Relaxed structures from a DFT study of interstitial H near the interface of SiO2 on Si(110)

They can include metastable forms and reference structures, such as a clean host or a free molecule. Learned potentials proposed many of the starting structures, and made any amorphous part.

A periodic cell (H7O73Si152, charge -1), relaxed in r2SCAN:
232
Lattice="10.8886 0 0 0 11.5491 0 -0.1241 0.8352 31.0585" pbc="T T T"
Si 1.48 0.276 0.343
Si 1.524 4.061 0.528
Si 7.928 2.137 0.632
Si 2.696 9.835 0.628
Si 2.882 2.143 0.718
Si 2.864 6.009 0.694
Si 7.949 6.057 0.655
Si 1.436 7.85 0.653
Si 6.63 0.181 0.836
Si 6.666 4.106 0.85
Si 6.656 7.99 0.903
Si 8.035 9.868 0.876
Si 0.038 0.264 2.365
Si 9.511 2.158 2.423
Si 0.025 4.083 2.428
Si 9.519 6.012 2.449
Si 10.873 7.936 2.534
Si 3.947 9.859 2.649
Si 9.546 9.896 2.644
Si 4.057 5.996 2.712
Si 5.324 0.213 2.753
Si 4.016 2.16 2.76
Si 5.377 4.071 2.773
Si 5.332 7.964 2.793
Si 1.268 0.255 4.437
Si 8.18 2.161 4.435
Si 8.17 6.014 4.444
Si 1.273 4.094 4.47
Si 1.287 7.94 4.515
Si 6.801 0.243 4.565
Si 2.619 2.17 4.602
Si 6.824 4.083 4.581
Si 2.634 6.012 4.559
Si 6.814 7.949 4.59
Si 2.62 9.879 4.556
Si 8.173 9.878 4.564
Si 10.848 0.251 6.414
Si 9.486 2.167 6.407
Si 10.833 4.1 6.418
Si 9.481 6.027 6.415
Si 5.413 0.253 6.47
Si 4.042 2.178 6.478
Si 5.422 4.096 6.476
Si 4.048 6.019 6.453
Si 5.414 7.949 6.484
Si 10.843 7.945 6.458
Si 4.04 9.877 6.45
Si 9.496 9.876 6.493
Si 1.332 0.254 8.349
Si 8.126 2.178 8.344
Si 1.324 4.105 8.346
Si 8.12 6.033 8.35
Si 6.761 0.255 8.396
Si 2.69 2.182 8.396
Si 6.766 4.103 8.4
Si 2.696 6.026 8.38
Si 1.335 7.951 8.377
Si 6.758 7.956 8.415
Si 2.697 9.879 8.39
Si 8.123 9.879 8.402
Si 4.044 2.185 10.322
Si 9.495 2.181 10.266
Si -0.037 4.113 10.274
Si 5.409 4.109 10.325
Si 4.05 6.035 10.31
Si 9.491 6.04 10.27
Si -0.023 7.958 10.309
Si 5.41 7.962 10.348
Si 4.045 9.883 10.331
Si 9.501 9.88 10.309
Si -0.028 11.806 10.284
Si 5.406 11.808 10.32
Si 2.673 2.189 12.233
Si 8.136 2.184 12.194
Si 1.322 4.123 12.206
Si 6.779 4.116 12.238
Si 2.692 6.043 12.23
Si 8.139 6.045 12.201
Si 8.152 9.886 12.237
Si 1.321 11.806 12.227
Si 6.78 11.801 12.23
Si 1.328 7.967 12.254
Si 6.777 7.975 12.276
Si 2.692 9.89 12.267
Si 4.063 2.178 14.129
Si 9.514 2.188 14.098
Si -0.031 4.119 14.132
Si 4.077 6.063 14.137
Si 9.494 6.056 14.12
Si 5.414 11.817 14.148
Si 5.408 4.108 14.159
Si -0.023 7.971 14.194
Si 5.414 7.989 14.217
Si 4.031 9.899 14.223
Si 9.493 9.885 14.173
Si -0.027 11.811 14.163
Si 8.207 2.201 16.031
Si 1.453 4.105 15.969
Si 2.714 6.064 16.036
Si 8.073 6.053 15.989
Si 2.767 2.163 16.075
Si 6.78 4.096 16.07
Si 8.077 9.905 16.059
Si 1.316 11.848 16.11
Si 6.781 11.854 16.059
Si 1.298 7.967 16.164
Si 6.701 7.988 16.205
Si 2.668 9.899 16.181
Si 9.503 5.947 17.81
Si 9.629 2.336 17.936
Si 0.175 4.197 17.878
Si 4.118 2.184 18.021
Si 5.452 4.116 18.033
Si 4.024 5.991 17.98
Si 10.684 7.968 18.019
Si 9.415 9.963 17.964
Si 5.461 11.802 18.006
Si -0.054 11.826 18.051
Si 5.278 7.945 18.179
Si 3.988 9.985 18.171
O 8.573 2.772 19.13
O 8.568 5.531 19.111
H 3.212 2.184 19.209
O 0.998 4.341 19.317
O 3.078 5.96 19.324
O 6.441 11.72 19.328
O 6.363 4.141 19.417
O 8.525 10.08 19.352
O 0.857 11.623 19.408
O 6.064 7.676 19.619
O 3.13 10.313 19.552
Si 7.954 4.155 19.718
Si 1.898 5.344 20.233
Si 0.277 7.942 20.313
Si 7.434 10.851 20.261
Si 1.769 10.685 20.372
O 1.018 6.575 20.799
O 1.066 9.285 20.76
H 9.836 7.976 20.945
Si 6.08 8.206 21.148
O 6.647 9.722 21.105
O 8.343 4.154 21.258
O 8.109 11.886 21.296
O 2.512 4.544 21.478
O 1.962 11.494 21.743
O 4.594 8.282 21.797
O 6.945 7.221 22.117
O 3.126 2.132 22.346
O 4.981 4.014 22.345
Si 3.389 3.717 22.534
O 6.649 2.05 22.741
Si 8.77 4.645 22.721
Si 7.737 0.863 22.784
O 9.188 6.215 22.784
Si 2.125 1.014 22.951
O 10.019 3.776 23.235
Si 8.09 7.305 23.291
O 0.755 1.734 23.432
Si 6.123 3.443 23.361
Si 4.407 8.405 23.41
O 8.374 8.901 23.435
O 9.083 1.328 23.51
O 7.406 4.407 23.578
O 7.056 11.224 23.606
O 3.145 9.319 23.783
Si 10.251 2.338 23.958
O 4.121 6.915 23.992
O 5.78 9.017 24.035
O 2.989 4.064 24.07
Si 7.216 9.755 24.22
O 2.76 11.82 24.238
O 5.403 3.288 24.807
O 7.827 6.871 24.845
O 0.802 10.078 24.754
Si 2.393 10.333 24.809
Si 3.971 3.83 25.357
Si 3.627 6.725 25.531
O 10.129 2.56 25.559
O 2.021 6.912 25.635
H 0.362 10.385 25.575
O 7.603 9.919 25.778
O 10.289 7.143 25.931
O 9.042 4.886 26.111
O 4.102 5.278 26.075
Si 8.811 6.487 26.086
O 2.917 10.104 26.326
O 3.378 2.743 26.356
O 4.368 7.889 26.357
H 6.804 12.247 26.434
Si 9.473 3.456 26.74
Si 0.82 7.049 26.708
Si 6.827 10.852 26.874
O 5.337 10.29 27.006
Si 4.09 9.305 27.093
H 0.258 11.087 27.062
O 1.426 1.39 27.45
O 8.148 2.8 27.412
O 8.123 7.041 27.437
O 1.061 8.329 27.646
Si 2.678 2.318 27.746
O 0.884 5.794 27.705
O 10.493 3.617 27.979
O 7.483 10.71 28.339
Si 0.521 11.908 28.365
O 2.218 3.682 28.508
O 3.751 1.49 28.64
Si 0.812 4.474 28.61
O 3.865 8.883 28.643
O 9.739 9.391 28.556
O 9.754 12.063 28.572
O 7.396 4.942 28.722
Si 7.478 3.342 28.782
Si 7.409 6.541 28.79
O 5.959 2.82 28.872
O 5.89 7.105 28.864
Si 0.42 9.145 28.876
Si 8.95 10.742 28.989
O 1.184 10.547 29.109
Si 4.753 7.965 29.641
Si 4.822 2.042 29.702
O 0.81 1.297 29.893
O 8.322 2.914 30.111
O 8.268 6.983 30.106
O 0.544 4.855 30.164
O 0.522 8.354 30.295
O 3.756 6.969 30.444
O 5.533 0.862 30.552
H 3.594 10.599 30.623
O 8.846 10.699 30.6
O 4.045 3.03 30.727
O 5.52 8.95 30.664
H 5.592 5.017 30.772

A periodic cell (H7O73Si152, charge -1), relaxed in r2SCAN:
232
Lattice="10.8886 0 0 0 11.5491 0 -0.1241 0.8352 31.0585" pbc="T T T"
Si 1.435 4.109 0.492
Si 1.432 0.335 0.607
Si 2.798 6.065 0.647
Si 7.893 6.152 0.648
Si 7.86 2.217 0.669
Si 1.385 7.925 0.666
Si 2.669 9.898 0.709
Si 6.579 0.254 0.839
Si 2.813 2.226 0.802
Si 8.017 9.966 0.791
Si 6.612 4.194 0.865
Si 6.61 8.094 0.867
Si 10.865 4.15 2.424
Si 10.842 0.32 2.492
Si 9.453 2.232 2.451
Si 9.463 6.073 2.453
Si 10.833 7.987 2.549
Si 9.484 9.932 2.615
Si 4.009 6.059 2.678
Si 3.941 9.91 2.696
Si 5.299 0.271 2.77
Si 4.003 2.231 2.8
Si 5.349 4.149 2.799
Si 5.321 8.016 2.786
Si 1.25 0.3 4.502
Si 8.145 2.214 4.465
Si 1.246 4.146 4.465
Si 8.148 6.06 4.464
Si 1.256 7.982 4.527
Si 6.777 0.287 4.579
Si 2.596 2.223 4.629
Si 6.794 4.138 4.607
Si 2.613 6.062 4.551
Si 6.783 7.984 4.599
Si 2.593 9.916 4.583
Si 8.137 9.913 4.556
Si 9.469 2.204 6.426
Si 10.822 4.134 6.424
Si 9.467 6.058 6.429
Si 5.396 0.284 6.485
Si 10.825 0.282 6.456
Si 4.027 2.21 6.499
Si 5.402 4.131 6.501
Si 4.026 6.05 6.453
Si 5.395 7.976 6.496
Si 10.826 7.976 6.473
Si 4.025 9.906 6.466
Si 9.475 9.903 6.487
Si 1.325 0.271 8.375
Si 6.756 0.272 8.405
Si 2.683 2.199 8.417
Si 8.118 2.198 8.364
Si 1.318 4.122 8.352
Si 6.758 4.122 8.418
Si 2.687 6.044 8.386
Si 8.115 6.049 8.365
Si 1.327 7.968 8.388
Si 6.752 7.97 8.421
Si 2.689 9.895 8.403
Si 8.116 9.895 8.405
Si 4.05 2.187 10.335
Si 9.496 2.186 10.282
Si -0.033 4.116 10.283
Si 5.411 4.113 10.344
Si 4.052 6.038 10.312
Si 9.495 6.041 10.281
Si -0.022 7.961 10.322
Si 4.051 9.885 10.331
Si 9.502 9.883 10.312
Si -0.029 11.81 10.306
Si 5.412 11.811 10.332
Si 5.415 7.963 10.354
Si 2.688 2.177 12.248
Si 8.148 2.176 12.214
Si 1.337 4.109 12.209
Si 2.704 6.032 12.234
Si 8.152 6.032 12.215
Si 8.165 9.876 12.245
Si 1.335 11.796 12.238
Si 6.794 11.792 12.239
Si 6.79 4.105 12.253
Si 1.34 7.955 12.261
Si 6.792 7.962 12.276
Si 2.704 9.878 12.261
Si 4.084 2.154 14.142
Si 9.532 2.165 14.117
Si -0.006 4.091 14.137
Si 4.1 6.037 14.136
Si 9.52 6.024 14.127
Si 5.431 4.082 14.179
Si -0.005 7.943 14.204
Si 5.439 7.961 14.215
Si 4.059 9.872 14.198
Si 9.519 9.864 14.177
Si -0.005 11.791 14.173
Si 5.439 11.794 14.16
Si 1.479 4.072 15.972
Si 2.745 6.028 16.035
Si 8.118 6 16.004
Si 2.795 2.131 16.09
Si 8.244 2.162 16.066
Si 6.808 4.054 16.092
Si 2.693 9.858 16.133
Si 8.115 9.872 16.067
Si 1.346 11.813 16.113
Si 6.811 11.818 16.073
Si 1.322 7.927 16.169
Si 6.763 7.939 16.181
Si 9.539 5.895 17.84
Si 0.219 4.152 17.894
Si 4.148 2.132 18.04
Si 9.674 2.289 17.983
Si 4.075 5.947 17.969
Si 10.718 7.919 18.038
Si 9.445 9.918 17.983
Si 5.483 11.743 18.017
Si 5.492 4.062 18.068
Si 5.36 7.879 18.135
Si 4.055 9.879 18.074
Si -0.008 11.767 18.068
O 8.613 5.484 19.144
H 3.233 2.128 19.219
O 8.624 2.736 19.171
O 1.086 4.293 19.3
O 3.103 5.986 19.289
O 6.451 11.658 19.339
O 6.414 4.096 19.44
O 3.137 10.041 19.424
O 8.547 10.048 19.357
O 0.95 11.514 19.376
O 6.128 7.648 19.588
Si 8.003 4.113 19.781
Si 1.981 5.294 20.224
Si 0.321 7.856 20.334
Si 1.867 10.541 20.306
Si 7.468 10.824 20.288
O 1.075 6.494 20.822
O 1.083 9.211 20.79
H 9.874 7.867 20.955
Si 6.144 8.152 21.128
O 6.698 9.671 21.118
O 8.376 4.126 21.318
O 8.144 11.873 21.292
O 2.688 4.484 21.406
O 2.318 11.348 21.593
O 4.656 8.193 21.78
O 7.022 7.159 22.077
O 3.276 2.047 22.291
O 5.114 3.925 22.379
Si 3.514 3.624 22.485
Si 2.122 0.969 22.712
O 0.676 1.621 22.712
Si 7.922 0.811 22.839
Si 8.873 4.544 22.8
O 6.817 1.996 22.889
O 9.255 6.141 22.856
O 10.127 3.696 23.267
Si 8.128 7.222 23.284
Si 6.232 3.384 23.446
Si 4.462 8.366 23.386
O 8.461 8.814 23.438
O 9.306 1.151 23.509
O 7.161 11.144 23.576
O 7.49 4.377 23.659
O 3.246 9.345 23.737
Si 10.504 2.227 23.994
O 3.044 4.007 23.997
O 4.084 6.905 24.001
O 5.853 8.934 24.004
O 2.544 11.829 24.146
Si 7.289 9.684 24.185
O 0.766 9.999 24.54
H 0.409 9.111 24.57
Si 2.345 10.318 24.678
O 7.777 6.857 24.846
H 0.81 2.258 24.874
O 5.431 3.28 24.87
Si 3.956 3.791 25.323
O 9.58 2.517 25.486
Si 3.563 6.704 25.524
O 1.949 6.918 25.635
O 7.606 9.862 25.766
O 10.229 7.206 25.931
O 3.997 5.242 26.066
Si 8.742 6.531 26.108
O 2.828 10.099 26.229
H 6.733 12.236 26.236
O 3.308 2.691 26.306
O 8.97 4.96 26.264
O 4.278 7.868 26.38
Si 9.277 3.429 26.715
Si 0.75 7.033 26.714
Si 6.775 10.867 26.744
O 5.289 10.291 26.904
Si 4.016 9.334 27.018
O 8.056 7.149 27.441
O 7.961 2.871 27.501
O 1.353 1.304 27.555
Si 2.618 2.298 27.695
O 0.762 5.769 27.693
O 1.009 8.306 27.675
O 10.399 3.524 27.93
O 7.441 10.845 28.226
O 9.826 12.033 28.349
O 2.102 3.641 28.45
O 9.668 9.431 28.491
O 3.689 1.52 28.642
Si 0.684 4.422 28.556
O 3.804 9.002 28.603
Si 0.508 12.138 28.724
Si 7.354 3.464 28.848
O 7.317 5.064 28.809
Si 7.356 6.66 28.799
Si 0.344 9.191 28.832
O 5.843 7.239 28.877
O 1.086 10.63 28.915
Si 8.898 10.806 28.871
O 5.821 2.988 28.968
Si 4.676 8.083 29.614
Si 4.721 2.111 29.727
O 8.235 2.992 30.146
O 0.466 4.809 30.13
O 8.231 7.109 30.109
O 0.635 1.346 30.162
O 0.447 8.524 30.305
O 3.671 7.067 30.392
O 8.804 10.885 30.485
O 5.466 0.943 30.566
H 3.483 10.75 30.624
O 3.903 3.06 30.748
O 5.412 9.057 30.677
H 5.5 5.075 30.818

A periodic cell (H7O73Si152, charge +1), relaxed in r2SCAN:
232
Lattice="10.8886 0 0 0 11.5491 0 -0.1241 0.8352 31.0585" pbc="T T T"
Si 1.518 4.102 0.519
Si 1.512 0.328 0.598
Si 7.93 2.159 0.616
Si 7.961 6.088 0.621
Si 1.439 7.908 0.638
Si 2.867 6.047 0.668
Si 2.732 9.873 0.685
Si 6.621 0.216 0.827
Si 2.918 2.211 0.76
Si 6.674 4.14 0.835
Si 6.68 8.043 0.842
Si 8.068 9.931 0.793
Si 9.503 2.206 2.423
Si 0.032 4.117 2.422
Si 9.518 6.049 2.436
Si 0.021 0.298 2.479
Si 0.001 7.96 2.528
Si 9.541 9.916 2.608
Si 4.067 6.051 2.69
Si 3.989 9.891 2.68
Si 5.346 0.251 2.76
Si 4.054 2.218 2.785
Si 5.408 4.123 2.772
Si 5.386 7.995 2.768
Si 8.188 2.195 4.437
Si 8.195 6.045 4.444
Si 1.293 0.288 4.493
Si 1.285 4.134 4.461
Si 2.658 6.043 4.55
Si 1.295 7.971 4.514
Si 8.187 9.9 4.547
Si 6.816 0.277 4.57
Si 2.64 2.206 4.612
Si 6.836 4.131 4.591
Si 6.827 7.979 4.592
Si 2.64 9.895 4.572
Si 10.86 0.272 6.446
Si 9.497 2.204 6.408
Si 10.854 4.124 6.416
Si 9.496 6.058 6.419
Si 5.428 0.275 6.475
Si 4.056 2.21 6.489
Si 5.437 4.122 6.483
Si 4.056 6.051 6.456
Si 5.429 7.969 6.487
Si 10.86 7.967 6.462
Si 4.053 9.905 6.465
Si 9.505 9.904 6.484
Si 8.141 2.195 8.347
Si 1.334 4.131 8.35
Si 1.341 0.281 8.373
Si 6.772 0.279 8.4
Si 2.705 2.2 8.406
Si 6.776 4.13 8.408
Si 2.708 6.045 8.383
Si 8.138 6.049 8.354
Si 1.342 7.978 8.386
Si 6.769 7.979 8.419
Si 2.709 9.896 8.402
Si 8.138 9.894 8.399
Si 4.054 2.204 10.331
Si 9.501 2.202 10.274
Si -0.024 4.125 10.278
Si 5.422 4.122 10.332
Si 4.057 6.055 10.316
Si 9.5 6.06 10.279
Si -0.013 7.971 10.318
Si 4.053 9.903 10.343
Si 9.506 9.901 10.314
Si -0.019 11.818 10.303
Si 5.42 11.819 10.327
Si 5.423 7.973 10.351
Si 2.684 2.194 12.242
Si 8.144 2.193 12.202
Si 1.33 4.136 12.21
Si 6.785 4.131 12.247
Si 2.701 6.051 12.234
Si 8.147 6.053 12.207
Si 8.16 9.894 12.243
Si 1.328 11.82 12.242
Si 6.785 11.817 12.24
Si 1.333 7.981 12.264
Si 6.783 7.989 12.281
Si 2.701 9.896 12.278
Si 4.067 2.187 14.14
Si 9.518 2.197 14.106
Si -0.023 4.122 14.134
Si 4.081 6.071 14.143
Si 9.499 6.064 14.129
Si 5.414 4.111 14.165
Si -0.017 7.974 14.204
Si 5.42 7.992 14.217
Si 4.035 9.906 14.235
Si 9.498 9.895 14.182
Si -0.02 11.815 14.176
Si 5.421 11.818 14.16
Si 8.211 2.2 16.038
Si 1.456 4.11 15.968
Si 8.074 6.05 15.994
Si 2.717 6.065 16.04
Si 2.771 2.163 16.085
Si 6.78 4.097 16.076
Si 8.082 9.903 16.066
Si 1.322 11.85 16.118
Si 6.785 11.857 16.069
Si 1.298 7.97 16.176
Si 6.705 7.99 16.2
Si 2.673 9.898 16.191
Si 9.499 5.943 17.82
Si 9.63 2.329 17.945
Si 0.173 4.191 17.875
Si 4.117 2.18 18.032
Si 5.45 4.111 18.039
Si 4.024 5.989 17.986
Si 10.684 7.958 18.029
Si 9.419 9.958 17.974
Si 5.465 11.798 18.017
Si -0.048 11.819 18.058
Si 5.29 7.937 18.171
Si 3.996 9.976 18.179
O 8.572 2.765 19.132
O 8.577 5.518 19.122
H 3.206 2.176 19.215
O 1 4.337 19.303
O 3.074 5.96 19.322
O 6.449 11.718 19.33
O 6.363 4.139 19.416
O 8.531 10.08 19.357
O 0.869 11.608 19.404
O 6.112 7.665 19.584
O 3.135 10.291 19.555
Si 7.952 4.145 19.729
Si 1.898 5.331 20.231
Si 0.275 7.924 20.329
Si 7.436 10.845 20.269
Si 1.773 10.665 20.374
O 1.017 6.556 20.805
O 1.066 9.268 20.757
H 9.83 7.958 20.951
Si 6.119 8.174 21.121
O 6.644 9.706 21.094
O 8.32 4.133 21.27
O 8.106 11.88 21.306
O 2.512 4.507 21.458
O 1.966 11.474 21.739
O 4.632 8.189 21.771
O 7.01 7.2 22.072
O 3.114 2.103 22.379
O 4.968 3.986 22.355
Si 3.375 3.691 22.53
Si 8.755 4.609 22.736
Si 7.716 0.835 22.798
O 6.627 2.019 22.769
O 9.211 6.169 22.802
Si 2.104 0.98 22.959
O 9.996 3.726 23.243
Si 8.123 7.283 23.272
O 0.726 1.688 23.433
Si 6.104 3.417 23.378
Si 4.45 8.329 23.381
O 8.417 8.878 23.43
O 9.048 1.287 23.561
O 7.39 4.377 23.597
O 7.027 11.173 23.58
O 3.223 9.287 23.738
Si 10.231 2.295 23.97
O 4.135 6.857 23.998
O 5.827 8.922 24.007
O 2.956 4.064 24.058
Si 7.231 9.711 24.193
O 2.698 11.767 24.256
O 0.831 9.847 24.56
Si 2.381 10.241 24.741
O 5.363 3.264 24.821
O 7.825 6.855 24.826
H 0.144 10.319 25.168
Si 3.923 3.804 25.343
Si 3.629 6.694 25.533
O 10.143 2.545 25.576
O 2.027 6.929 25.632
O 7.57 9.902 25.762
O 10.284 7.135 25.91
H 10.32 10.978 25.94
O 9.04 4.878 26.115
O 4.045 5.234 26.101
Si 8.807 6.478 26.062
H 6.675 0.705 26.264
O 3.279 2.69 26.305
O 2.872 10.032 26.282
O 4.384 7.85 26.364
Si 9.466 3.447 26.733
Si 0.812 7.056 26.681
Si 6.767 10.889 26.78
O 5.306 10.281 27.011
Si 4.067 9.278 27.059
O 8.138 2.793 27.41
O 8.126 7.04 27.417
O 1.368 1.327 27.57
O 1.02 8.336 27.639
Si 2.648 2.295 27.722
O 0.887 5.802 27.69
O 10.477 3.612 27.993
O 7.483 10.891 28.234
O 9.859 12.06 28.382
O 2.18 3.646 28.496
O 9.689 9.437 28.506
O 3.726 1.491 28.634
Si 0.8 4.489 28.59
O 3.833 8.881 28.623
O 7.384 4.952 28.73
Si 0.544 12.137 28.739
Si 7.459 3.353 28.765
Si 7.414 6.552 28.768
Si 0.371 9.192 28.818
O 5.936 2.836 28.859
O 5.903 7.134 28.865
O 1.117 10.63 28.923
Si 8.935 10.82 28.877
Si 4.748 7.987 29.614
Si 4.803 2.058 29.688
O 8.307 2.909 30.093
O 8.29 6.998 30.079
O 0.69 1.347 30.173
O 0.555 4.868 30.153
O 0.502 8.5 30.281
O 3.765 6.983 30.432
O 8.85 10.891 30.493
O 5.514 0.888 30.554
O 5.497 8.99 30.642
H 3.558 10.719 30.609
O 4.022 3.044 30.712
H 5.582 5.027 30.77

A periodic cell (H7O73Si152, net moment 1 μB), relaxed in r2SCAN:
232
Lattice="10.8886 0 0 0 11.5491 0 -0.1241 0.8352 31.0585" pbc="T T T"
Si 1.426 4.109 0.48
Si 1.426 0.338 0.593
Si 2.794 6.062 0.636
Si 7.889 6.154 0.64
Si 7.857 2.217 0.659
Si 1.379 7.926 0.654
Si 2.666 9.897 0.697
Si 6.571 0.257 0.831
Si 2.811 2.226 0.793
Si 8.015 9.968 0.779
Si 6.604 4.197 0.856
Si 6.602 8.099 0.857
Si 9.447 2.235 2.444
Si 10.861 4.149 2.415
Si 9.457 6.077 2.446
Si 10.84 0.319 2.482
Si 10.831 7.986 2.541
Si 9.478 9.936 2.607
Si 4.002 6.063 2.669
Si 3.933 9.914 2.687
Si 5.295 0.27 2.765
Si 3.996 2.234 2.794
Si 5.346 4.148 2.791
Si 5.318 8.016 2.781
Si 1.245 0.302 4.492
Si 8.142 2.211 4.456
Si 1.241 4.148 4.454
Si 2.611 6.059 4.545
Si 8.145 6.058 4.457
Si 1.25 7.985 4.519
Si 8.134 9.911 4.55
Si 6.771 0.29 4.574
Si 2.593 2.221 4.625
Si 6.787 4.142 4.601
Si 6.776 7.987 4.595
Si 2.591 9.913 4.579
Si 9.465 2.207 6.418
Si 10.821 4.13 6.418
Si 4.021 6.053 6.449
Si 9.462 6.059 6.423
Si 5.394 0.281 6.483
Si 10.823 0.278 6.45
Si 4.021 2.212 6.495
Si 5.4 4.128 6.498
Si 5.392 7.974 6.495
Si 10.825 7.971 6.469
Si 4.02 9.908 6.463
Si 9.47 9.905 6.481
Si 1.313 4.123 8.348
Si 1.319 0.273 8.372
Si 6.753 0.273 8.402
Si 2.682 2.194 8.416
Si 8.12 2.192 8.361
Si 6.755 4.123 8.414
Si 2.686 6.039 8.384
Si 8.116 6.043 8.362
Si 1.321 7.97 8.386
Si 6.749 7.971 8.418
Si 2.687 9.891 8.402
Si 8.116 9.889 8.403
Si 4.047 2.187 10.334
Si 9.494 2.186 10.281
Si -0.032 4.11 10.284
Si 5.413 4.106 10.344
Si 4.049 6.038 10.31
Si 9.492 6.041 10.28
Si -0.023 7.955 10.324
Si 4.047 9.885 10.331
Si 9.498 9.884 10.313
Si -0.028 11.804 10.308
Si 5.413 11.804 10.333
Si 5.415 7.957 10.355
Si 8.149 2.17 12.216
Si 1.337 4.107 12.209
Si 2.707 6.025 12.235
Si 8.152 6.025 12.214
Si 8.165 9.87 12.249
Si 1.334 11.795 12.24
Si 6.791 11.792 12.242
Si 2.691 2.169 12.251
Si 6.788 4.103 12.254
Si 1.338 7.953 12.263
Si 6.79 7.961 12.278
Si 2.706 9.871 12.265
Si 4.083 2.153 14.147
Si 9.531 2.163 14.12
Si -0.003 4.084 14.139
Si 4.1 6.034 14.137
Si 9.52 6.021 14.127
Si 5.435 4.075 14.184
Si -0.002 7.936 14.208
Si 5.443 7.953 14.22
Si 4.058 9.869 14.203
Si 9.519 9.862 14.181
Si -0.003 11.784 14.178
Si 5.44 11.787 14.168
Si 1.478 4.071 15.975
Si 2.749 6.022 16.037
Si 8.121 5.991 16.004
Si 2.797 2.124 16.098
Si 8.247 2.156 16.071
Si 6.807 4.05 16.098
Si 2.696 9.852 16.138
Si 8.119 9.863 16.071
Si 1.346 11.809 16.117
Si 6.812 11.814 16.078
Si 1.321 7.924 16.175
Si 6.765 7.935 16.186
Si 9.54 5.894 17.844
Si 0.223 4.146 17.903
Si 4.148 2.126 18.048
Si 9.675 2.285 17.991
Si 4.075 5.945 17.974
Si 10.724 7.912 18.046
Si 9.447 9.913 17.991
Si 5.487 11.737 18.024
Si 5.494 4.056 18.079
Si 5.366 7.874 18.142
Si 4.056 9.874 18.082
Si -0.004 11.761 18.075
O 8.609 5.478 19.139
H 3.23 2.111 19.224
O 8.62 2.733 19.171
O 1.09 4.292 19.303
O 3.097 5.99 19.285
O 6.46 11.656 19.337
O 6.414 4.093 19.447
O 3.136 10.032 19.425
O 8.547 10.041 19.358
O 0.957 11.509 19.376
O 6.133 7.646 19.589
Si 8.004 4.11 19.789
Si 1.986 5.292 20.232
Si 0.323 7.852 20.349
Si 1.871 10.539 20.314
Si 7.472 10.822 20.295
O 1.077 6.49 20.828
O 1.083 9.21 20.794
H 9.872 7.863 20.957
Si 6.146 8.149 21.134
O 6.695 9.67 21.116
O 8.39 4.128 21.32
O 8.152 11.872 21.289
O 2.705 4.481 21.401
O 2.325 11.351 21.593
O 4.655 8.189 21.777
O 7.027 7.157 22.075
O 3.295 2.045 22.284
O 5.129 3.927 22.378
Si 3.53 3.622 22.484
Si 2.135 0.976 22.713
O 0.696 1.639 22.708
Si 7.933 0.81 22.84
Si 8.885 4.546 22.806
O 6.833 2 22.888
O 9.262 6.145 22.858
O 10.14 3.698 23.268
Si 8.132 7.223 23.285
Si 6.245 3.385 23.448
Si 4.46 8.366 23.384
O 8.462 8.815 23.437
O 9.324 1.144 23.499
O 7.169 11.146 23.573
O 7.501 4.379 23.662
O 3.243 9.345 23.733
Si 10.512 2.225 23.991
O 3.054 4.003 23.994
O 4.087 6.905 24
O 5.853 8.938 23.997
O 2.553 11.832 24.144
Si 7.289 9.685 24.184
O 0.765 10.009 24.528
H 0.4 9.123 24.556
Si 2.344 10.32 24.672
O 7.776 6.858 24.844
H 0.806 2.229 24.886
O 5.441 3.281 24.871
Si 3.965 3.791 25.321
O 9.574 2.523 25.475
Si 3.565 6.702 25.522
O 1.951 6.915 25.634
O 7.6 9.863 25.766
O 10.228 7.207 25.927
O 4.002 5.241 26.065
Si 8.742 6.535 26.104
O 2.822 10.097 26.224
H 6.725 12.238 26.233
O 3.314 2.692 26.304
O 8.968 4.964 26.266
O 4.279 7.868 26.38
Si 9.275 3.43 26.706
Si 0.75 7.033 26.708
Si 6.768 10.87 26.74
O 5.282 10.294 26.907
Si 4.01 9.335 27.012
O 8.056 7.154 27.439
O 1.354 1.302 27.548
O 7.958 2.873 27.495
Si 2.617 2.299 27.687
O 0.759 5.771 27.693
O 1.007 8.306 27.672
O 10.398 3.52 27.922
O 7.435 10.85 28.225
O 9.823 12.035 28.34
O 2.1 3.639 28.448
Si 0.681 4.42 28.545
O 9.662 9.432 28.491
O 3.684 1.521 28.642
O 3.796 9.003 28.6
Si 0.505 12.138 28.712
Si 7.354 3.467 28.841
O 7.318 5.068 28.817
Si 7.355 6.664 28.791
Si 0.339 9.192 28.823
O 5.841 7.241 28.877
O 1.081 10.631 28.918
Si 8.893 10.809 28.86
O 5.823 2.99 28.97
Si 4.67 8.084 29.604
Si 4.718 2.113 29.72
O 8.236 2.995 30.142
O 0.459 4.803 30.123
O 8.227 7.119 30.107
O 0.629 1.347 30.154
O 0.442 8.521 30.299
O 3.668 7.066 30.388
O 8.802 10.895 30.478
O 5.458 0.942 30.564
H 3.485 10.756 30.617
O 3.906 3.063 30.747
O 5.401 9.056 30.676
H 5.49 5.075 30.811
